Relaxed structures from a DFT study of Cl substituting for Ru at the metastable form of the coincidence interface of RuAl(110) with O-terminated α-quartz SiO2(0001)

They can include metastable forms and reference structures, such as a clean host or a free molecule. Learned potentials proposed many of the starting structures, and made any amorphous part.

A periodic cell (Al66ClO72Ru65Si30), relaxed in r2SCAN with the first 38 atoms held:
234
Lattice="0 8.4365 0 -14.9137 0 0 -0.3775 -0.368 24.6038" pbc="T T T"
Si -12.149 1.539 21.187
Si -7.109 1.477 21.15
Si -4.589 5.694 21.161
Si -9.642 5.775 21.164
Si -2.191 1.655 21.312
Si -14.53 5.957 21.252
O -5.841 2.028 22.003
O -3.254 6.054 22.018
O -13.243 0.809 22.143
O -10.845 1.827 22.109
O -10.687 4.999 22.146
O -5.65 5.104 22.238
O -13.221 6.101 22.187
O -8.434 6.204 22.179
O -8.008 0.705 22.294
O -0.905 1.721 22.322
O -3.345 1.263 22.426
O -0.666 5.483 22.448
Al -5.066 1.272 23.49
Al -14.29 1.354 23.508
Al -2.251 5.518 23.451
Ru -9.938 3.483 23.61
Ru -6.444 3.463 23.625
Al -11.145 5.762 23.739
Ru -9.379 7.643 23.668
Ru -12.75 7.711 23.694
Ru -3.587 7.673 23.72
Al -10.987 1.09 23.755
Al -8.199 1.656 23.828
Ru -0.695 3.489 23.822
Al -8.128 5.328 23.751
Al -14.022 5.457 23.793
Ru -6.732 7.784 23.785
Al -2.129 1.328 23.922
Ru -3.637 3.45 23.909
Al -5.231 5.747 23.873
Ru -0.716 7.587 23.914
Ru -12.616 3.34 23.998
Ru -6.238 1.718 1.112
Ru -12.239 1.821 1.059
Ru -3.238 5.914 1.116
Ru -9.236 5.961 1.144
Ru -0.336 6.015 1.145
Ru -9.255 1.731 1.191
Ru -0.238 1.706 1.203
Ru -3.332 1.765 1.192
Al -7.756 3.846 1.172
Ru -12.21 5.931 1.181
Ru -6.295 5.971 1.187
Al -10.73 8.055 1.165
Al -4.752 8.059 1.208
Al -1.736 3.824 1.296
Al -13.81 3.899 1.326
Al -10.628 3.879 1.316
Al -4.842 3.869 1.257
Al -13.64 8.068 1.265
Al -7.776 8.072 1.267
Al -1.857 8.11 1.288
Al -13.669 1.737 3.317
Al -7.728 1.725 3.304
Al -4.805 1.75 3.314
Al -1.785 1.732 3.299
Al -10.745 1.752 3.311
Ru -9.21 3.835 3.346
Ru -3.276 3.841 3.318
Ru -12.217 3.857 3.337
Ru -6.287 3.857 3.313
Al -4.746 5.949 3.269
Al -13.72 5.967 3.3
Al -10.702 5.952 3.303
Al -7.785 5.976 3.304
Al -1.788 5.966 3.298
Ru -12.19 8.064 3.315
Ru -9.255 8.083 3.33
Ru -6.252 8.061 3.33
Ru -3.304 8.072 3.326
Ru -0.276 8.073 3.318
Ru -0.295 3.844 3.371
Ru -12.213 1.733 5.444
Ru -3.281 1.735 5.406
Ru -0.269 1.746 5.407
Al -10.747 3.846 5.44
Al -7.737 3.849 5.448
Al -1.796 3.847 5.45
Al -4.752 3.854 5.389
Ru -12.209 5.963 5.407
Ru -9.239 5.952 5.447
Ru -6.256 5.959 5.386
Ru -3.258 5.971 5.396
Ru -0.299 5.954 5.405
Al -13.699 8.064 5.434
Al -1.764 8.078 5.397
Ru -6.252 1.747 5.453
Ru -9.232 1.756 5.458
Al -13.679 3.852 5.452
Al -10.714 8.072 5.46
Al -7.754 8.075 5.464
Al -4.78 8.076 5.455
Al -1.775 1.767 7.445
Al -4.745 5.98 7.409
Al -13.717 1.73 7.548
Al -10.748 1.745 7.55
Ru -6.225 3.834 7.538
Ru -0.261 3.85 7.531
Ru -3.301 3.856 7.525
Al -13.734 5.966 7.455
Al -10.759 5.953 7.521
Al -7.7 5.984 7.482
Ru -3.213 8.078 7.505
Ru -0.31 8.063 7.525
Al -7.717 1.727 7.554
Al -4.731 1.743 7.569
Ru -12.216 3.848 7.604
Ru -9.196 3.854 7.579
Al -1.774 5.955 7.559
Ru -12.218 8.059 7.571
Ru -9.269 8.065 7.62
Ru -6.234 8.073 7.596
Al -1.765 4.013 9.466
Al -13.747 8.096 9.523
Al -4.492 8.284 9.539
Al -4.782 3.745 9.65
Al -10.638 3.841 9.633
Ru -7.678 4.102 9.637
Al -1.751 7.969 9.637
Al -7.845 8.153 9.63
Ru -0.412 1.74 9.741
Ru -9.279 1.778 9.706
Al -13.78 3.769 9.676
Ru -12.341 5.923 9.706
Ru -3.422 5.947 9.66
Ru -9.319 5.958 9.658
Ru -6.044 6.025 9.671
Al -10.842 8.097 9.738
Ru -12.26 1.726 9.824
Ru -6.27 1.736 9.8
Ru -3.049 1.849 9.783
Ru -0.184 5.958 9.809
Ru -6.058 7.827 11.258
Al -7.715 2.625 11.627
Ru -11.994 3.689 11.647
Ru -10.822 5.815 11.61
Al -1.854 5.753 11.678
Al -13.975 1.231 11.81
Ru -10.638 1.751 11.775
Al -4.628 1.774 11.76
Al -1.323 2.738 11.806
Al -7.124 5.625 11.986
Al -13.497 6.339 12.088
Cl -8.893 6.855 12.613
O -2.115 4.147 12.695
O -4.865 0.371 12.842
O -14.399 8.119 12.774
O -7.303 4.138 12.899
O -8.847 2.332 13.007
O -14.802 2.451 13.028
O -4.463 3.008 12.973
O -13.481 4.706 12.955
O -1.797 6.839 13.021
O -6.167 6.683 13.108
O -12.033 6.804 13.082
O -10.662 0.615 13.334
Si -3.35 3.78 13.783
Si -0.761 7.754 13.801
Si -13.962 3.541 13.972
Si -8.361 3.517 14.003
Si -5.658 7.959 13.973
Si -11.33 7.839 14.125
O -1.56 0.584 14.422
O -3.985 5.073 14.479
O -6.841 0.437 14.604
O -9.479 4.535 14.57
O -12.801 2.727 14.779
O -2.64 2.892 14.93
O -14.891 4.308 15.043
O -14.987 6.96 15.03
O -12.437 0.101 15.092
O -10.311 7.019 15.111
O -7.494 2.958 15.233
O -4.766 7.443 15.208
Si -2.028 1.578 15.614
Si -9.633 5.691 15.723
Si -12.276 1.548 15.79
Si -7.048 1.513 15.797
Si -4.372 5.975 15.754
Si -14.588 5.665 15.88
O -10.747 1.807 16.276
O -13.03 5.762 16.282
O -8.154 5.953 16.334
O -0.732 1.971 16.486
O -3.118 0.967 16.638
O -5.657 1.739 16.576
O -5.594 5.343 16.619
O -3.05 6.161 16.645
O -8.227 1.011 16.768
O -10.582 5.152 16.925
O -13.183 1.449 17.122
O -0.529 5.578 17.234
Si -9.662 1.374 17.414
Si -7.011 5.517 17.404
Si -4.454 1.219 17.509
Si -12.046 5.467 17.532
Si -14.681 1.515 17.686
Si -2.039 5.642 17.77
O -4.859 -0.17 18.211
O -10.099 0.013 18.164
O -7.408 4.141 18.169
O -2.464 4.168 18.244
O -0.28 0.097 18.272
O -12.589 4.171 18.329
O -9.518 2.596 18.465
O -6.893 6.675 18.529
O -12.02 6.721 18.557
O -4.219 2.309 18.686
O -14.675 2.599 18.885
O -2.056 6.678 19.008
Si -8.487 3.568 19.248
Si -5.93 7.718 19.29
Si -11.064 7.809 19.283
Si -3.43 3.532 19.359
Si -13.585 3.636 19.478
Si -1.109 7.883 19.495
O -6.791 0.486 19.917
O -11.926 0.575 19.914
O -4.424 4.653 19.931
O -9.249 4.817 19.924
O -14.434 4.855 20.103
O -2.069 0.543 20.174
O -7.812 2.753 20.46
O -10.241 7.114 20.483
O -5.137 7.058 20.515
O -2.524 3.056 20.619
O -14.994 7.354 20.617
O -12.734 2.947 20.652

A periodic cell (Al66ClO72Ru65Si30), relaxed in r2SCAN with the first 38 atoms held:
234
Lattice="0 8.4365 0 -14.9137 0 0 -0.3775 -0.368 24.6038" pbc="T T T"
Si -12.149 1.539 21.187
Si -7.109 1.477 21.15
Si -4.589 5.694 21.161
Si -9.642 5.775 21.164
Si -2.191 1.655 21.312
Si -14.53 5.957 21.252
O -5.841 2.028 22.003
O -3.254 6.054 22.018
O -13.243 0.809 22.143
O -10.845 1.827 22.109
O -10.687 4.999 22.146
O -5.65 5.104 22.238
O -13.221 6.101 22.187
O -8.434 6.204 22.179
O -8.008 0.705 22.294
O -0.905 1.721 22.322
O -3.345 1.263 22.426
O -0.666 5.483 22.448
Al -5.066 1.272 23.49
Al -14.29 1.354 23.508
Al -2.251 5.518 23.451
Ru -9.938 3.483 23.61
Ru -6.444 3.463 23.625
Al -11.145 5.762 23.739
Ru -9.379 7.643 23.668
Ru -12.75 7.711 23.694
Ru -3.587 7.673 23.72
Al -10.987 1.09 23.755
Al -8.199 1.656 23.828
Ru -0.695 3.489 23.822
Al -8.128 5.328 23.751
Al -14.022 5.457 23.793
Ru -6.732 7.784 23.785
Al -2.129 1.328 23.922
Ru -3.637 3.45 23.909
Al -5.231 5.747 23.873
Ru -0.716 7.587 23.914
Ru -12.616 3.34 23.998
Ru -6.234 1.721 1.11
Ru -12.244 1.822 1.058
Ru -3.233 5.913 1.123
Ru -9.238 5.963 1.144
Ru -9.255 1.733 1.188
Ru -0.242 1.707 1.206
Ru -3.333 1.765 1.195
Al -7.756 3.847 1.169
Ru -12.212 5.93 1.181
Ru -6.294 5.969 1.189
Ru -0.345 6.012 1.153
Al -10.736 8.056 1.158
Al -4.746 8.056 1.211
Al -1.742 3.822 1.304
Al -13.814 3.9 1.326
Al -10.628 3.88 1.316
Al -4.837 3.873 1.264
Al -13.651 8.066 1.26
Al -7.772 8.072 1.261
Al -1.857 8.11 1.286
Al -13.688 1.736 3.323
Al -7.719 1.723 3.295
Al -4.801 1.749 3.321
Al -1.786 1.733 3.311
Al -10.755 1.751 3.297
Ru -9.205 3.836 3.347
Ru -3.28 3.835 3.337
Ru -12.223 3.855 3.335
Ru -6.29 3.866 3.316
Al -13.725 5.963 3.304
Al -10.713 5.952 3.305
Al -7.778 5.982 3.31
Al -4.732 5.952 3.283
Al -1.807 5.96 3.328
Ru -12.207 8.064 3.301
Ru -9.262 8.082 3.305
Ru -6.248 8.059 3.318
Ru -3.289 8.074 3.327
Ru -0.286 8.064 3.325
Ru -0.299 3.846 3.377
Ru -12.223 1.728 5.431
Ru -3.277 1.739 5.422
Ru -0.289 1.737 5.426
Ru -9.244 1.764 5.431
Ru -6.248 1.759 5.447
Al -10.763 3.848 5.432
Al -4.769 3.855 5.406
Ru -9.242 5.944 5.438
Ru -0.298 5.948 5.423
Ru -12.226 5.956 5.419
Ru -6.239 5.964 5.408
Al -13.717 8.06 5.43
Al -10.74 8.066 5.404
Al -7.759 8.078 5.398
Al -4.748 8.074 5.415
Al -1.78 8.068 5.423
Al -13.686 3.843 5.46
Al -1.792 3.843 5.463
Al -7.721 3.857 5.467
Ru -3.269 5.959 5.461
Al -13.714 1.728 7.534
Al -10.768 1.745 7.538
Al -7.722 1.749 7.517
Al -1.784 1.744 7.521
Ru -0.263 3.844 7.538
Al -13.731 5.952 7.508
Al -10.743 5.953 7.519
Al -7.701 5.987 7.479
Al -4.755 5.98 7.545
Ru -0.316 8.045 7.541
Ru -12.23 8.052 7.539
Ru -9.288 8.075 7.499
Ru -6.214 8.093 7.481
Al -4.748 1.749 7.595
Ru -12.211 3.85 7.612
Ru -9.223 3.848 7.566
Ru -6.214 3.869 7.614
Ru -3.309 3.851 7.555
Al -1.771 5.943 7.586
Ru -3.251 8.064 7.557
Al -7.77 8.109 9.343
Al -1.749 3.915 9.469
Al -13.72 8.047 9.535
Al -4.738 8.191 9.537
Ru -7.771 3.938 9.626
Al -1.748 8.004 9.644
Al -10.85 8.057 9.637
Ru -9.279 1.717 9.668
Ru -0.313 1.713 9.727
Al -13.756 3.793 9.694
Al -10.596 3.827 9.673
Al -4.755 3.792 9.681
Ru -12.255 5.907 9.721
Ru -9.183 5.996 9.691
Ru -6.261 6.093 9.735
Ru -12.257 1.726 9.799
Ru -6.281 1.77 9.816
Ru -3.154 1.762 9.828
Ru -0.253 5.936 9.837
Cl -4.393 5.517 11.303
Ru -6.887 -0.143 11.537
Ru -10.662 5.823 11.603
Ru -9.194 8.034 11.587
Al -7.853 2.515 11.682
Ru -12.026 3.757 11.703
Al -13.933 1.262 11.849
Al -4.591 1.591 11.835
Ru -10.765 1.751 11.784
Al -1.464 2.568 11.758
Al -1.767 5.643 11.757
Al -7.556 5.764 11.913
Al -13.513 6.336 12.049
O -5.003 0.102 12.749
O -2.178 4.034 12.688
O -7.458 4.197 12.767
O -14.415 8.105 12.762
O -13.522 4.698 12.93
O -14.831 2.425 13.049
O -10.347 0.275 13.099
O -8.953 2.362 13.122
O -4.445 2.722 13.145
O -12.042 6.73 13.079
O -1.769 6.739 13.09
O -6.79 6.763 13.229
Si -3.376 3.668 13.825
Si -0.761 7.743 13.806
Si -14.018 3.548 13.964
Si -8.375 3.589 13.993
Si -11.246 7.746 14.041
Si -5.872 7.885 13.963
O -1.617 0.567 14.378
O -4.084 4.958 14.463
O -6.828 0.569 14.638
O -9.473 4.624 14.557
O -12.283 0.249 14.843
O -12.835 2.807 14.82
O -2.584 2.918 15.015
O -14.926 4.369 15.017
O -14.956 7.038 15.076
O -10.243 7.041 15.1
O -4.938 7.306 15.14
O -7.434 3.092 15.203
Si -2.02 1.545 15.614
Si -12.244 1.591 15.736
Si -4.43 5.895 15.725
Si -7.016 1.651 15.812
Si -9.598 5.72 15.754
Si -14.594 5.701 15.882
O -10.732 1.865 16.258
O -13.034 5.781 16.29
O -8.128 5.968 16.374
O -0.692 1.894 16.451
O -3.122 0.933 16.629
O -5.627 1.843 16.603
O -3.072 6.141 16.562
O -5.582 5.27 16.685
O -8.207 1.156 16.781
O -10.574 5.186 16.93
O -13.151 1.313 17.043
O -0.55 5.596 17.225
Si -9.666 1.42 17.414
Si -7.002 5.486 17.443
Si -4.447 1.231 17.511
Si -12.042 5.486 17.535
Si -14.633 1.461 17.652
Si -2.075 5.661 17.725
O -10.094 0.032 18.128
O -4.907 -0.163 18.172
O -7.438 4.105 18.173
O -2.485 4.193 18.233
O -15.167 0.074 18.281
O -12.564 4.184 18.33
O -9.579 2.607 18.509
O -6.886 6.634 18.576
O -12.013 6.743 18.553
O -4.171 2.279 18.714
O -14.61 2.585 18.814
O -2.104 6.716 18.95
Si -8.513 3.558 19.265
Si -5.929 7.715 19.291
Si -11.043 7.825 19.27
Si -3.415 3.535 19.365
Si -13.571 3.637 19.466
Si -1.126 7.879 19.48
O -6.793 0.48 19.921
O -11.908 0.586 19.909
O -4.428 4.639 19.942
O -9.255 4.819 19.927
O -14.43 4.845 20.102
O -2.067 0.55 20.166
O -7.824 2.747 20.467
O -10.22 7.12 20.464
O -5.106 7.067 20.504
O -12.736 2.945 20.649
O -2.496 3.066 20.619
O -15.027 7.334 20.607

A periodic cell (Al66ClO72Ru65Si30), relaxed in r2SCAN with the first 38 atoms held:
234
Lattice="0 8.4365 0 -14.9137 0 0 -0.3775 -0.368 24.6038" pbc="T T T"
Si -12.149 1.539 21.187
Si -7.109 1.477 21.15
Si -4.589 5.694 21.161
Si -9.642 5.775 21.164
Si -2.191 1.655 21.312
Si -14.53 5.957 21.252
O -5.841 2.028 22.003
O -3.254 6.054 22.018
O -13.243 0.809 22.143
O -10.845 1.827 22.109
O -10.687 4.999 22.146
O -5.65 5.104 22.238
O -13.221 6.101 22.187
O -8.434 6.204 22.179
O -8.008 0.705 22.294
O -0.905 1.721 22.322
O -3.345 1.263 22.426
O -0.666 5.483 22.448
Al -5.066 1.272 23.49
Al -14.29 1.354 23.508
Al -2.251 5.518 23.451
Ru -9.938 3.483 23.61
Ru -6.444 3.463 23.625
Al -11.145 5.762 23.739
Ru -9.379 7.643 23.668
Ru -12.75 7.711 23.694
Ru -3.587 7.673 23.72
Al -10.987 1.09 23.755
Al -8.199 1.656 23.828
Ru -0.695 3.489 23.822
Al -8.128 5.328 23.751
Al -14.022 5.457 23.793
Ru -6.732 7.784 23.785
Al -2.129 1.328 23.922
Ru -3.637 3.45 23.909
Al -5.231 5.747 23.873
Ru -0.716 7.587 23.914
Ru -12.616 3.34 23.998
Ru -6.25 1.71 1.11
Ru -12.258 1.81 1.056
Ru -3.247 5.901 1.11
Ru -9.255 5.953 1.137
Ru -0.354 5.998 1.146
Ru -9.267 1.721 1.185
Ru -0.253 1.695 1.204
Ru -3.347 1.75 1.187
Al -7.771 3.839 1.167
Ru -12.227 5.918 1.18
Ru -6.306 5.96 1.181
Al -10.754 8.047 1.154
Al -4.766 8.047 1.206
Al -1.756 3.807 1.295
Al -13.828 3.885 1.326
Al -10.645 3.866 1.312
Al -4.857 3.857 1.256
Al -13.667 8.053 1.266
Al -7.79 8.057 1.262
Al -1.863 8.097 1.276
Al -13.714 1.71 3.322
Al -10.79 1.727 3.291
Al -7.754 1.697 3.293
Al -4.834 1.721 3.312
Al -1.812 1.709 3.295
Ru -12.254 3.829 3.335
Ru -9.24 3.805 3.34
Ru -6.314 3.835 3.31
Ru -3.31 3.811 3.326
Al -13.759 5.94 3.301
Al -10.734 5.922 3.295
Al -4.76 5.929 3.256
Al -1.829 5.936 3.301
Al -7.821 5.95 3.292
Ru -12.231 8.034 3.308
Ru -6.281 8.031 3.316
Ru -3.31 8.049 3.307
Ru -0.318 8.042 3.327
Ru -9.303 8.057 3.3
Ru -0.335 3.819 3.368
Ru -6.284 5.914 5.346
Ru -12.268 1.689 5.435
Ru -9.299 1.715 5.425
Ru -6.296 1.701 5.445
Ru -3.316 1.709 5.406
Ru -0.333 1.696 5.418
Al -13.757 3.807 5.439
Al -10.789 3.802 5.434
Al -7.78 3.807 5.444
Al -4.806 3.805 5.409
Ru -12.255 5.914 5.399
Ru -9.29 5.899 5.438
Ru -3.309 5.916 5.408
Ru -0.364 5.918 5.405
Al -13.763 8.018 5.436
Al -10.775 8.021 5.435
Al -7.833 8.03 5.381
Al -4.752 8.034 5.383
Al -1.843 8.03 5.435
Al -1.843 3.807 5.465
Al -13.81 5.912 7.421
Al -7.702 5.932 7.439
Al -4.819 5.919 7.432
Ru -6.254 8.044 7.407
Al -13.799 1.671 7.542
Al -10.814 1.69 7.523
Al -7.789 1.702 7.489
Al -4.767 1.707 7.545
Al -1.844 1.703 7.462
Al -10.787 5.897 7.544
Ru -9.314 8.009 7.546
Ru -0.394 8.007 7.55
Ru -12.298 3.807 7.557
Ru -9.241 3.823 7.593
Ru -6.301 3.814 7.574
Ru -3.373 3.807 7.552
Ru -0.341 3.795 7.551
Al -1.859 5.907 7.582
Ru -12.293 7.987 7.556
Ru -3.336 8.025 7.573
Al -7.714 8.028 9.303
Al -10.824 3.833 9.522
Al -1.869 3.926 9.498
Al -13.843 8.081 9.537
Al -10.932 7.935 9.638
Al -4.866 8.211 9.586
Ru -12.309 1.644 9.743
Ru -9.383 1.677 9.672
Ru -7.763 3.519 9.703
Al -13.84 3.646 9.675
Al -4.866 3.605 9.679
Ru -9.007 5.762 9.671
Ru -12.581 5.872 9.698
Ru -3.55 5.885 9.7
Al -1.879 7.869 9.675
Ru -3.167 1.689 9.786
Ru -0.505 1.673 9.792
Ru -6.102 5.898 9.756
Ru -0.264 5.873 9.789
Ru -10.709 5.901 11.342
Ru -6.803 8.102 11.423
Ru -9.147 7.963 11.469
Ru -12.101 3.66 11.62
Cl -6.776 2.133 11.678
Al -9.321 3.828 11.723
Al -1.931 5.71 11.685
Al -13.823 1.247 11.839
Ru -10.794 1.624 11.787
Al -4.475 1.482 11.887
Al -1.203 2.725 11.861
Al -13.404 6.368 12.146
Al -6.894 5.748 12.178
O -4.98 -0.01 12.734
O -2.092 4.085 12.702
O -14.309 8.06 12.777
O -8.02 4.565 12.892
O -13.465 4.723 12.964
O -1.684 6.748 13.049
O -10.159 0.197 13.084
O -14.731 2.436 13.095
O -11.89 6.713 13.064
O -4.187 2.595 13.184
O -9.47 2.695 13.159
O -6.305 6.329 13.71
Si -0.687 7.719 13.809
Si -3.229 3.65 13.867
Si -13.888 3.553 14.006
Si -11.084 7.703 14.041
Si -8.533 3.581 14.119
Si -5.649 7.743 14.056
O -1.532 0.55 14.383
O -3.986 4.925 14.47
O -6.742 0.333 14.682
O -12.13 0.218 14.824
O -12.71 2.78 14.825
O -7.345 2.885 14.936
O -2.4 2.947 15.055
O -14.789 4.336 15.09
O -9.492 4.403 15.1
O -14.889 6.997 15.078
O -10.1 6.971 15.088
O -4.554 7.411 15.212
Si -1.901 1.535 15.628
Si -6.932 1.533 15.73
Si -12.122 1.556 15.727
Si -4.269 5.906 15.73
Si -14.48 5.693 15.918
Si -9.507 5.756 15.96
O -10.617 1.832 16.246
O -12.911 5.799 16.305
O -0.541 1.836 16.425
O -5.541 1.811 16.503
O -8.007 6.062 16.45
O -2.889 6.027 16.552
O -3.006 0.976 16.668
O -5.463 5.339 16.687
O -8.111 1.149 16.768
O -13.023 1.272 17.041
O -10.464 5.45 17.221
O -0.396 5.592 17.29
Si -9.565 1.411 17.414
Si -4.38 1.259 17.479
Si -6.873 5.524 17.472
Si -14.505 1.44 17.649
Si -12.01 5.589 17.636
Si -1.932 5.632 17.764
O -4.831 -0.11 18.2
O -10.028 0.039 18.152
O -7.345 4.136 18.181
O -15.062 0.081 18.315
O -2.345 4.185 18.32
O -12.494 4.26 18.408
O -9.487 2.63 18.471
O -6.768 6.637 18.631
O -12.117 6.868 18.616
O -4.164 2.357 18.653
O -14.512 2.598 18.774
O -2.032 6.739 18.936
Si -8.446 3.589 19.255
Si -5.849 7.756 19.318
Si -11.025 7.867 19.277
Si -3.389 3.562 19.368
Si -13.533 3.663 19.486
Si -1.073 7.906 19.483
O -6.764 0.496 19.92
O -11.863 0.658 19.886
O -4.409 4.68 19.912
O -9.209 4.831 19.933
O -2.034 0.584 20.137
O -14.444 4.846 20.103
O -7.804 2.758 20.47
O -10.236 7.115 20.465
O -5.052 7.111 20.549
O -15.017 7.352 20.643
O -12.746 2.961 20.695
O -2.538 3.07 20.658

A periodic cell (Al66O72Ru66Si30), relaxed in r2SCAN with the first 38 atoms held:
234
Lattice="0 8.4365 0 -14.9137 0 0 -0.3775 -0.368 24.6038" pbc="T T T"
Si -12.149 1.539 21.187
Si -7.109 1.477 21.15
Si -4.589 5.694 21.161
Si -9.642 5.775 21.164
Si -2.191 1.655 21.312
Si -14.53 5.957 21.252
O -5.841 2.028 22.003
O -3.254 6.054 22.018
O -13.243 0.809 22.143
O -10.845 1.827 22.109
O -10.687 4.999 22.146
O -5.65 5.104 22.238
O -13.221 6.101 22.187
O -8.434 6.204 22.179
O -8.008 0.705 22.294
O -0.905 1.721 22.322
O -3.345 1.263 22.426
O -0.666 5.483 22.448
Al -5.066 1.272 23.49
Al -14.29 1.354 23.508
Al -2.251 5.518 23.451
Ru -9.938 3.483 23.61
Ru -6.444 3.463 23.625
Al -11.145 5.762 23.739
Ru -9.379 7.643 23.668
Ru -12.75 7.711 23.694
Ru -3.587 7.673 23.72
Al -10.987 1.09 23.755
Al -8.199 1.656 23.828
Ru -0.695 3.489 23.822
Al -8.128 5.328 23.751
Al -14.022 5.457 23.793
Ru -6.732 7.784 23.785
Al -2.129 1.328 23.922
Ru -3.637 3.45 23.909
Al -5.231 5.747 23.873
Ru -0.716 7.587 23.914
Ru -12.616 3.34 23.998
Ru -6.247 1.714 1.112
Ru -12.254 1.814 1.058
Ru -3.243 5.908 1.111
Ru -9.253 5.959 1.136
Ru -0.349 6.005 1.147
Ru -9.264 1.727 1.185
Ru -0.249 1.701 1.205
Ru -3.343 1.757 1.188
Al -7.768 3.843 1.167
Ru -12.225 5.927 1.182
Ru -6.304 5.968 1.181
Al -10.749 8.052 1.157
Al -4.761 8.053 1.208
Al -1.748 3.815 1.293
Al -13.823 3.892 1.33
Al -10.645 3.873 1.31
Al -4.852 3.863 1.255
Al -13.664 8.059 1.268
Al -7.787 8.065 1.263
Al -1.859 8.104 1.28
Al -13.705 1.725 3.325
Al -10.782 1.741 3.294
Al -7.746 1.712 3.295
Al -4.826 1.736 3.315
Al -1.804 1.721 3.296
Ru -12.246 3.845 3.339
Ru -9.239 3.819 3.332
Ru -6.306 3.848 3.304
Ru -3.293 3.825 3.318
Al -10.73 5.938 3.295
Al -4.752 5.941 3.256
Al -13.753 5.954 3.306
Al -7.816 5.963 3.287
Al -1.813 5.952 3.302
Ru -12.224 8.049 3.311
Ru -6.272 8.045 3.319
Ru -9.294 8.071 3.303
Ru -3.303 8.063 3.312
Ru -0.309 8.057 3.333
Ru -0.329 3.833 3.373
Ru -6.28 5.927 5.342
Ru -12.253 1.708 5.44
Ru -9.286 1.729 5.43
Ru -3.304 1.725 5.409
Ru -0.323 1.715 5.419
Al -13.747 3.828 5.443
Al -10.776 3.824 5.432
Al -7.785 3.828 5.419
Al -4.767 3.828 5.38
Ru -12.248 5.937 5.406
Ru -9.282 5.925 5.43
Ru -3.288 5.94 5.401
Ru -0.348 5.938 5.421
Al -13.748 8.039 5.447
Al -10.762 8.043 5.441
Al -7.82 8.053 5.39
Al -4.749 8.058 5.39
Al -1.829 8.051 5.444
Ru -6.288 1.735 5.458
Al -1.837 3.826 5.475
Al -7.725 5.961 7.442
Al -4.78 5.953 7.397
Ru -6.248 8.056 7.422
Al -13.784 1.695 7.536
Al -10.784 1.714 7.538
Al -7.795 1.715 7.507
Al -4.762 1.721 7.543
Al -1.828 1.726 7.467
Ru -6.274 3.846 7.52
Al -13.781 5.937 7.456
Al -10.78 5.926 7.547
Ru -12.289 3.829 7.551
Ru -3.376 3.817 7.579
Ru -0.329 3.821 7.554
Ru -9.245 3.856 7.564
Al -1.852 5.932 7.586
Ru -12.265 8.018 7.57
Ru -9.299 8.021 7.564
Ru -0.375 8.028 7.56
Ru -3.324 8.062 7.584
Al -7.681 8.109 9.359
Al -10.81 3.856 9.502
Al -1.849 3.965 9.505
Al -13.806 8.092 9.547
Ru -7.611 3.689 9.565
Ru -6.114 5.947 9.623
Al -4.851 8.259 9.613
Ru -12.28 1.684 9.722
Ru -9.305 1.706 9.713
Al -13.812 3.704 9.668
Ru -12.498 5.908 9.746
Ru -9.042 5.864 9.718
Ru -3.542 5.926 9.687
Al -1.866 7.904 9.679
Al -10.88 7.984 9.687
Ru -3.112 1.736 9.815
Ru -0.443 1.7 9.78
Al -4.892 3.605 9.758
Ru -0.248 5.911 9.779
Ru -7.107 2.252 11.294
Ru -6.703 -0.077 11.503
Ru -10.621 5.819 11.48
Ru -9.134 8.042 11.521
Ru -12.105 3.693 11.626
Al -9.364 3.603 11.705
Al -1.969 5.722 11.674
Ru -10.917 1.59 11.807
Al -1.291 2.699 11.847
Al -13.819 1.292 11.858
Al -4.469 1.545 11.862
Al -7.229 5.705 11.855
Al -13.355 6.406 12.156
O -2.171 4.09 12.696
O -7.651 4.171 12.722
O -4.886 0.085 12.817
O -14.312 8.084 12.769
O -13.508 4.742 12.925
O -1.68 6.752 13.037
O -10.221 0.195 13.094
O -14.784 2.462 13.086
O -4.39 2.721 13.14
O -11.892 6.679 13.181
O -6.63 6.66 13.232
O -9.55 2.752 13.323
Si -3.341 3.68 13.832
Si -0.697 7.743 13.789
Si -13.953 3.595 13.983
Si -5.797 7.831 13.976
Si -8.457 3.633 14.086
Si -11.146 7.761 14.104
O -1.56 0.571 14.356
O -4.081 4.957 14.465
O -6.845 0.458 14.618
O -12.222 0.313 14.79
O -12.778 2.865 14.848
O -9.253 4.844 14.753
O -2.535 2.923 15.007
O -14.878 4.391 15.039
O -7.421 2.977 15.109
O -14.913 7.051 15.079
O -4.887 7.305 15.195
O -10.178 7.193 15.267
Si -1.976 1.54 15.598
Si -12.195 1.624 15.729
Si -7.005 1.563 15.776
Si -4.398 5.878 15.752
Si -14.546 5.723 15.899
Si -9.5 5.894 15.931
O -10.69 1.878 16.273
O -12.982 5.801 16.303
O -0.654 1.888 16.441
O -5.605 1.781 16.54
O -3.086 0.931 16.61
O -3.027 6.103 16.566
O -8.06 6.18 16.587
O -5.555 5.256 16.711
O -8.182 1.126 16.787
O -13.114 1.309 17.023
O -10.512 5.282 17.038
O -0.501 5.62 17.243
Si -9.638 1.404 17.424
Si -4.42 1.229 17.482
Si -6.933 5.508 17.536
Si -14.591 1.463 17.641
Si -12.017 5.52 17.573
Si -2.027 5.661 17.74
O -10.081 0.02 18.138
O -4.864 -0.148 18.192
O -7.431 4.1 18.168
O -15.127 0.083 18.286
O -12.531 4.202 18.349
O -2.427 4.199 18.266
O -9.553 2.591 18.516
O -12.052 6.776 18.59
O -4.171 2.322 18.654
O -6.748 6.561 18.736
O -14.575 2.595 18.793
O -2.083 6.736 18.943
Si -8.503 3.56 19.269
Si -5.85 7.739 19.348
Si -11.043 7.836 19.282
Si -3.413 3.55 19.356
Si -13.553 3.648 19.468
Si -1.102 7.895 19.477
O -6.765 0.491 19.921
O -11.899 0.609 19.901
O -4.429 4.666 19.918
O -9.248 4.822 19.926
O -14.428 4.849 20.098
O -2.049 0.57 20.15
O -7.819 2.752 20.474
O -10.223 7.122 20.471
O -2.531 3.063 20.628
O -5.021 7.131 20.573
O -15.021 7.34 20.615
O -12.738 2.95 20.661
